Relaxed point defects in Mg (P63/mmc)

Each is one defect in a periodic cell, named by the atoms that it adds and removes. Nearby atoms may have rearranged, and its site needn't be the most stable one. Unless it was free, the lattice is the bulk crystal's, which may come from another functional.

One interstitial H atom (HMg36), relaxed in r2SCAN with the lattice free:
37
Lattice="4.7843 8.2866 0 4.7843 -8.2866 0 0 0 -10.2921" pbc="T T T"
Mg 4.787 -6.468 -9.01
Mg 3.188 -3.703 -9.018
Mg 6.385 -3.703 -9.018
Mg 1.598 -0.949 -9.018
Mg 4.787 -0.944 -9.008
Mg 7.975 -0.949 -9.018
Mg 3.196 1.82 -9.018
Mg 6.377 1.82 -9.018
Mg 4.787 4.581 -9.024
H 4.787 -6.468 -6.977
Mg 4.787 -4.575 -6.426
Mg 3.188 -1.867 -6.443
Mg 6.385 -1.867 -6.443
Mg 1.642 0.872 -6.426
Mg 4.787 0.902 -6.443
Mg 7.931 0.872 -6.426
Mg 3.2 3.664 -6.445
Mg 6.373 3.664 -6.445
Mg 4.787 6.413 -6.445
Mg 3.193 -3.713 -3.87
Mg 6.38 -3.713 -3.87
Mg 1.592 -0.939 -3.87
Mg 4.787 -0.944 -3.872
Mg 7.981 -0.939 -3.87
Mg 3.185 1.82 -3.87
Mg 6.388 1.82 -3.87
Mg 4.787 4.581 -3.862
Mg 4.787 -6.468 -3.79
Mg 4.787 -4.624 -1.278
Mg 3.201 -1.859 -1.295
Mg 6.372 -1.859 -1.295
Mg 1.599 0.896 -1.278
Mg 4.787 0.887 -1.295
Mg 7.974 0.896 -1.278
Mg 3.195 3.662 -1.303
Mg 6.378 3.662 -1.303
Mg 4.787 6.418 -1.303
